Relaxed crystal structures

Mg2HfTe4 (P4122), relaxed in r2SCAN+rVV10:
{"group": "P4_122", "cell": {"a": 8.554, "c": 11.927}, "sites": [["Hf", "4a", 0, 0.2563, 0], ["Mg", "4b", 0.5, 0.2509, 0], ["Mg", "4c", 0.2521, 0.2521, 0.375], ["Te", "8d", 0.9857, 0.243, 0.2422], ["Te", "8d", 0.5194, 0.2461, 0.2463]]}

Mg30SnTe32 (P-43m), relaxed in r2SCAN+rVV10:
{"group": "P-43m", "cell": {"a": 12.853}, "sites": [["Sn", "1a", 0, 0, 0], ["Mg", "3c", 0, 0.5, 0.5], ["Mg", "3d", 0.5, 0, 0], ["Mg", "12i", 0.2556, 0.2556, -0.0063], ["Mg", "12i", 0.2572, 0.2572, 0.5059], ["Te", "4e", 0.1256, 0.1256, 0.1256], ["Te", "4e", 0.6156, 0.6156, 0.6156], ["Te", "12i", 0.1255, 0.1255, 0.6229], ["Te", "12i", 0.6256, 0.6256, 0.1268]]}

Mg29Ga2Te32 (P-42m), relaxed in r2SCAN+rVV10:
{"group": "P-42m", "cell": {"a": 12.829, "c": 12.796}, "sites": [["Ga", "2e", 0.5, 0, 0], ["Mg", "1a", 0, 0, 0], ["Mg", "1c", 0, 0, 0.5], ["Mg", "1d", 0.5, 0.5, 0], ["Mg", "2f", 0.5, 0, 0.5], ["Mg", "4n", 0.251, 0.251, 0.0026], ["Mg", "4n", 0.255, 0.255, 0.5082], ["Mg", "8o", 0.2513, 0.0035, 0.2511], ["Mg", "8o", 0.2549, 0.5007, 0.2555], ["Te", "4n", 0.1251, 0.1251, 0.1236], ["Te", "4n", 0.6195, 0.6195, 0.6235], ["Te", "4n", 0.1253, 0.1253, 0.6283], ["Te", "4n", 0.6251, 0.6251, 0.1244], ["Te", "8o", 0.6187, 0.1201, 0.1207], ["Te", "8o", 0.1264, 0.6257, 0.6233]]}

Mg29In2Te32 (P-42m), relaxed in r2SCAN+rVV10:
{"group": "P-42m", "cell": {"a": 12.874, "c": 12.836}, "sites": [["In", "2e", 0.5, 0, 0], ["Mg", "1a", 0, 0, 0], ["Mg", "1c", 0, 0, 0.5], ["Mg", "1d", 0.5, 0.5, 0], ["Mg", "2f", 0.5, 0, 0.5], ["Mg", "4n", 0.2511, 0.2511, 0.0044], ["Mg", "4n", 0.2552, 0.2552, 0.5066], ["Mg", "8o", 0.2493, 0.0033, 0.2533], ["Mg", "8o", 0.2575, 0.5013, 0.2585], ["Te", "4n", 0.1248, 0.1248, 0.1243], ["Te", "4n", 0.6181, 0.6181, 0.6184], ["Te", "4n", 0.1253, 0.1253, 0.6255], ["Te", "4n", 0.6246, 0.6246, 0.1255], ["Te", "8o", 0.625, 0.1267, 0.1274], ["Te", "8o", 0.1261, 0.6254, 0.6239]]}

Mg34SiTe36 (P-4m2), relaxed in r2SCAN+rVV10:
{"group": "P-4m2", "cell": {"a": 13.611, "c": 12.795}, "sites": [["Si", "1a", 0, 0, 0], ["Mg", "4j", 0.3347, 0, 0.0045], ["Mg", "4h", 0.3355, 0.3355, 0], ["Mg", "4j", 0.3243, 0, 0.4954], ["Mg", "4i", 0.3287, 0.3287, 0.5], ["Mg", "2f", 0.5, 0.5, 0.2569], ["Mg", "8l", 0.1732, 0.154, 0.2568], ["Mg", "4k", 0.1673, 0.5, 0.2518], ["Mg", "4k", 0.1646, 0.5, 0.747], ["Te", "4j", 0.1528, 0, 0.8836], ["Te", "4j", 0.152, 0, 0.3866], ["Te", "2g", 0, 0.5, 0.125], ["Te", "2g", 0, 0.5, 0.6197], ["Te", "8l", 0.3343, 0.168, 0.1242], ["Te", "8l", 0.3294, 0.1635, 0.6299], ["Te", "4k", 0.3351, 0.5, 0.1278], ["Te", "4k", 0.3308, 0.5, 0.6207]]}

Mg34SiTe36 (Pm), relaxed in r2SCAN+rVV10:
{"group": "Pm", "cell": {"a": 13.639, "b": 13.616, "c": 12.77, "beta": 90.06}, "sites": [["Si", "1a", 0.0006, 0, 0.9947], ["Mg", "1a", 0.6532, 0, 1.0026], ["Mg", "2c", 0.0015, 0.3347, 0.9947], ["Mg", "2c", 0.3374, 0.3274, 0.0077], ["Mg", "2c", 0.662, 0.3345, -0.0001], ["Mg", "1a", 0.0026, 0, 0.5], ["Mg", "1a", 0.3336, 0, 0.5016], ["Mg", "1a", 0.6647, 0, 0.5006], ["Mg", "2c", 0.0021, 0.3319, 0.4987], ["Mg", "2c", 0.3306, 0.329, 0.5], ["Mg", "2c", 0.6684, 0.3302, 0.4982], ["Mg", "2c", 0.1829, 0.1618, 0.2416], ["Mg", "2c", 0.4899, 0.1659, 0.2448], ["Mg", "2c", 0.8287, 0.1621, 0.2477], ["Mg", "1b", 0.1703, 0.5, 0.2498], ["Mg", "1b", 0.4982, 0.5, 0.2556], ["Mg", "1b", 0.8327, 0.5, 0.249], ["Mg", "2c", 0.1651, 0.1647, 0.7585], ["Mg", "2c", 0.5012, 0.1607, 0.7555], ["Mg", "2c", 0.8365, 0.17, 0.7504], ["Mg", "1b", 0.1681, 0.5, 0.7495], ["Mg", "1b", 0.4995, 0.5, 0.7456], ["Mg", "1b", 0.8332, 0.5, 0.7472], ["Te", "2c", 0.0002, 0.1523, 0.1148], ["Te", "2c", 0.3361, 0.1522, 0.1095], ["Te", "2c", 0.6639, 0.1676, 0.1251], ["Te", "1b", 0.0009, 0.5, 0.1251], ["Te", "1b", 0.3355, 0.5, 0.1252], ["Te", "1b", 0.6646, 0.5, 0.1275], ["Te", "2c", 0.0023, 0.1659, 0.627], ["Te", "2c", 0.3308, 0.1645, 0.6309], ["Te", "2c", 0.6692, 0.1654, 0.6281], ["Te", "1b", 0.0009, 0.5, 0.6232], ["Te", "1b", 0.3314, 0.5, 0.6202], ["Te", "1b", 0.6681, 0.5, 0.6203], ["Te", "1a", 0.1671, 0, 0.3737], ["Te", "1a", 0.4993, 0, 0.3751], ["Te", "1a", 0.8342, 0, 0.3771], ["Te", "2c", 0.165, 0.3286, 0.369], ["Te", "2c", 0.4992, 0.33, 0.377], ["Te", "2c", 0.8364, 0.3303, 0.371], ["Te", "1a", 0.16, 0, 0.8984], ["Te", "1a", 0.4911, 0, 0.8809], ["Te", "1a", 0.8412, 0, 0.8866], ["Te", "2c", 0.1699, 0.3346, 0.8774], ["Te", "2c", 0.4988, 0.3345, 0.8718], ["Te", "2c", 0.8319, 0.3347, 0.8768]]}

Mg30SiTe32 (Cm), relaxed in r2SCAN+rVV10:
{"group": "Cm", "cell": {"a": 18.153, "b": 18.125, "c": 12.79, "beta": 90.06}, "sites": [["Si", "2a", 0.0015, 0, 0.9961], ["Mg", "2a", 0.493, 0, -0.0052], ["Mg", "2a", 0.7476, 0, 0.0059], ["Mg", "4b", 0, 0.2512, 0.9942], ["Mg", "4b", 0.2509, 0.2432, 0.0079], ["Mg", "2a", 0.002, 0, 0.5006], ["Mg", "2a", 0.2508, 0, 0.5008], ["Mg", "2a", 0.4991, 0, 0.4999], ["Mg", "2a", 0.7495, 0, 0.5007], ["Mg", "4b", 0.0005, 0.2499, 0.4991], ["Mg", "4b", 0.2501, 0.2485, 0.5002], ["Mg", "4b", 0.1366, 0.122, 0.244], ["Mg", "4b", 0.3689, 0.1244, 0.2435], ["Mg", "4b", 0.6238, 0.1257, 0.25], ["Mg", "4b", 0.8723, 0.123, 0.2504], ["Mg", "4b", 0.1241, 0.1232, 0.7573], ["Mg", "4b", 0.376, 0.1183, 0.7552], ["Mg", "4b", 0.6248, 0.1251, 0.7504], ["Mg", "4b", 0.8779, 0.1291, 0.7499], ["Te", "4b", 0.0003, 0.1145, 0.1153], ["Te", "4b", 0.2514, 0.1135, 0.1122], ["Te", "4b", 0.4993, 0.1267, 0.1247], ["Te", "4b", 0.7495, 0.1262, 0.1248], ["Te", "4b", 0.0019, 0.1246, 0.6263], ["Te", "4b", 0.2488, 0.1241, 0.6294], ["Te", "4b", 0.5, 0.1257, 0.625], ["Te", "4b", 0.7516, 0.1247, 0.6271], ["Te", "2a", 0.1252, 0, 0.3746], ["Te", "2a", 0.3749, 0, 0.374], ["Te", "2a", 0.625, 0, 0.375], ["Te", "2a", 0.8759, 0, 0.3771], ["Te", "4b", 0.1247, 0.247, 0.3719], ["Te", "4b", 0.3758, 0.2506, 0.3724], ["Te", "2a", 0.1209, 0, 0.8985], ["Te", "2a", 0.3644, 0, 0.884], ["Te", "2a", 0.6255, 0, 0.8764], ["Te", "2a", 0.8829, 0, 0.8847], ["Te", "4b", 0.1271, 0.2502, 0.8769], ["Te", "4b", 0.3737, 0.2488, 0.8755]]}

Mg22SnTe24 (Pmm2), relaxed in r2SCAN:
{"group": "Pmm2", "cell": {"a": 9.15, "b": 13.675, "c": 12.833}, "sites": [["Sn", "1a", 0, 0, 0.9904], ["Mg", "2g", 0, 0.3367, 0.9953], ["Mg", "2h", 0.5, 0.3281, 0.0073], ["Mg", "1a", 0, 0, 0.4984], ["Mg", "1c", 0.5, 0, 0.5007], ["Mg", "2g", 0, 0.3323, 0.4989], ["Mg", "2h", 0.5, 0.3304, 0.4998], ["Mg", "4i", 0.2704, 0.1642, 0.2454], ["Mg", "2f", 0.2534, 0.5, 0.2514], ["Mg", "4i", 0.2458, 0.1661, 0.753], ["Mg", "2f", 0.2506, 0.5, 0.7485], ["Te", "2g", 0, 0.1642, 0.1246], ["Te", "2h", 0.5, 0.1548, 0.1122], ["Te", "1b", 0, 0.5, 0.1276], ["Te", "1d", 0.5, 0.5, 0.125], ["Te", "2g", 0, 0.166, 0.6253], ["Te", "2h", 0.5, 0.1645, 0.6305], ["Te", "1b", 0, 0.5, 0.6234], ["Te", "1d", 0.5, 0.5, 0.6221], ["Te", "2e", 0.2507, 0, 0.3749], ["Te", "4i", 0.2494, 0.3304, 0.3734], ["Te", "2e", 0.2622, 0, 0.8846], ["Te", "4i", 0.2522, 0.3342, 0.8757]]}

Mg22SnTe24 (Amm2), relaxed in r2SCAN:
{"group": "Amm2", "cell": {"a": 27.347, "b": 9.153, "c": 12.83}, "sites": [["Sn", "2a", 0, 0, 0.9924], ["Mg", "4c", 0.1656, 0, 0.9948], ["Mg", "4c", 0.3318, 0, 0.0001], ["Mg", "2b", 0.5, 0, 0.0001], ["Mg", "4c", 0.1625, 0, 0.5069], ["Mg", "4c", 0.3325, 0, 0.4997], ["Mg", "2b", 0.5, 0, 0.4997], ["Mg", "8f", 0.081, 0.2742, 0.2492], ["Mg", "8f", 0.2483, 0.2513, 0.25], ["Mg", "8f", 0.4161, 0.2502, 0.2499], ["Te", "4c", 0.0806, 0, 0.1304], ["Te", "4c", 0.2474, 0, 0.125], ["Te", "4c", 0.4159, 0, 0.1246], ["Te", "4c", 0.0763, 0, 0.6137], ["Te", "4c", 0.249, 0, 0.6244], ["Te", "4c", 0.4163, 0, 0.6246], ["Te", "4d", 0, 0.2613, 0.8858], ["Te", "8f", 0.1644, 0.2532, 0.8745], ["Te", "8f", 0.3322, 0.2499, 0.8747], ["Te", "4e", 0.5, 0.2499, 0.8746]]}

Mg22SnTe24 (Amm2), relaxed in r2SCAN+rVV10:
{"group": "Amm2", "cell": {"a": 27.228, "b": 9.111, "c": 12.761}, "sites": [["Sn", "2a", 0, 0, 0.9925], ["Mg", "4c", 0.1651, 0, 0.9948], ["Mg", "4c", 0.3315, 0, 0.0002], ["Mg", "2b", 0.5, 0, 0.0002], ["Mg", "4c", 0.1616, 0, 0.507], ["Mg", "4c", 0.3321, 0, 0.4997], ["Mg", "2b", 0.5, 0, 0.4997], ["Mg", "8f", 0.0804, 0.2747, 0.2486], ["Mg", "8f", 0.2479, 0.2514, 0.25], ["Mg", "8f", 0.416, 0.2502, 0.2499], ["Te", "4c", 0.0805, 0, 0.1312], ["Te", "4c", 0.2471, 0, 0.1249], ["Te", "4c", 0.4157, 0, 0.1245], ["Te", "4c", 0.0746, 0, 0.6118], ["Te", "4c", 0.2484, 0, 0.624], ["Te", "4c", 0.4161, 0, 0.6243], ["Te", "4d", 0, 0.2634, 0.8869], ["Te", "8f", 0.1638, 0.2533, 0.8742], ["Te", "8f", 0.332, 0.2498, 0.8745], ["Te", "4e", 0.5, 0.2498, 0.8745]]}

Mg22SnTe24 (P1), relaxed in r2SCAN+rVV10:
{"group": "P1", "cell": {"a": 27.2, "b": 7.851, "c": 7.849, "alpha": 109.38, "beta": 90.07, "gamma": 90.09}, "sites": [["Sn", "1a", 0.0076, -0.0095, -0.0069], ["Mg", "1a", 0.0089, 0.507, 0.5218], ["Mg", "1a", 0.0895, 0.5038, -0.0212], ["Mg", "1a", 0.1649, -0.0054, -0.0196], ["Mg", "1a", 0.1645, 0.5078, 0.5129], ["Mg", "1a", 0.2439, -0.0092, 0.5048], ["Mg", "1a", 0.2485, 0.4957, -0.0011], ["Mg", "1a", 0.3301, -0.0048, -0.0004], ["Mg", "1a", 0.3313, 0.4967, 0.5021], ["Mg", "1a", 0.4143, -0.0026, 0.5005], ["Mg", "1a", 0.4152, 0.4974, 0.0006], ["Mg", "1a", 0.4987, -0.0016, 0.0003], ["Mg", "1a", 0.499, 0.4992, 0.5004], ["Mg", "1a", 0.5828, 0.0004, 0.5002], ["Mg", "1a", 0.583, 0.5002, 0.0001], ["Mg", "1a", 0.6673, 0.0012, 0], ["Mg", "1a", 0.6666, 0.5022, 0.4998], ["Mg", "1a", 0.7512, 0.0041, 0.5002], ["Mg", "1a", 0.7508, 0.5023, -0.001], ["Mg", "1a", 0.8352, 0.0055, -0.0033], ["Mg", "1a", 0.835, 0.504, 0.5017], ["Mg", "1a", 0.9224, 0.0099, 0.5177], ["Mg", "1a", 0.9198, 0.4908, -0.0075], ["Te", "1a", 0.0037, 0.3735, 0.1286], ["Te", "1a", 0.0099, 0.8895, 0.6203], ["Te", "1a", 0.0829, 0.8838, 0.1679], ["Te", "1a", 0.085, 0.3442, 0.6174], ["Te", "1a", 0.1657, 0.3721, 0.1312], ["Te", "1a", 0.1578, 0.8761, 0.6112], ["Te", "1a", 0.2463, 0.8718, 0.1252], ["Te", "1a", 0.2488, 0.368, 0.6246], ["Te", "1a", 0.3324, 0.3713, 0.126], ["Te", "1a", 0.3311, 0.8721, 0.6238], ["Te", "1a", 0.4154, 0.8732, 0.1244], ["Te", "1a", 0.4163, 0.373, 0.6252], ["Te", "1a", 0.5001, 0.3742, 0.1248], ["Te", "1a", 0.4997, 0.8749, 0.6244], ["Te", "1a", 0.5841, 0.876, 0.1243], ["Te", "1a", 0.5839, 0.376, 0.6245], ["Te", "1a", 0.668, 0.377, 0.1242], ["Te", "1a", 0.6681, 0.8778, 0.6241], ["Te", "1a", 0.7529, 0.8783, 0.124], ["Te", "1a", 0.7515, 0.3793, 0.6239], ["Te", "1a", 0.8357, 0.3806, 0.1251], ["Te", "1a", 0.8365, 0.8802, 0.6218], ["Te", "1a", 0.9204, 0.8763, 0.1294], ["Te", "1a", 0.9197, 0.3831, 0.6213]]}

Mg22SnTe24 (P-42m), relaxed in r2SCAN+rVV10:
{"group": "P-42m", "cell": {"a": 6.442, "c": 38.162}, "sites": [["Sn", "1a", 0, 0, 0], ["Mg", "4m", 0, 0.5, 0.0785], ["Mg", "2g", 0, 0, 0.1622], ["Mg", "2h", 0.5, 0.5, 0.1633], ["Mg", "4m", 0, 0.5, 0.247], ["Mg", "2g", 0, 0, 0.3313], ["Mg", "2h", 0.5, 0.5, 0.3315], ["Mg", "4m", 0, 0.5, 0.4157], ["Mg", "1c", 0, 0, 0.5], ["Mg", "1b", 0.5, 0.5, 0.5], ["Te", "4n", 0.2638, 0.2638, 0.0361], ["Te", "4n", 0.2489, 0.2489, 0.2049], ["Te", "4n", 0.2498, 0.2498, 0.3735], ["Te", "4n", 0.25, 0.25, 0.5422], ["Te", "4n", 0.2503, 0.2503, 0.7108], ["Te", "4n", 0.2523, 0.2523, 0.8794]]}
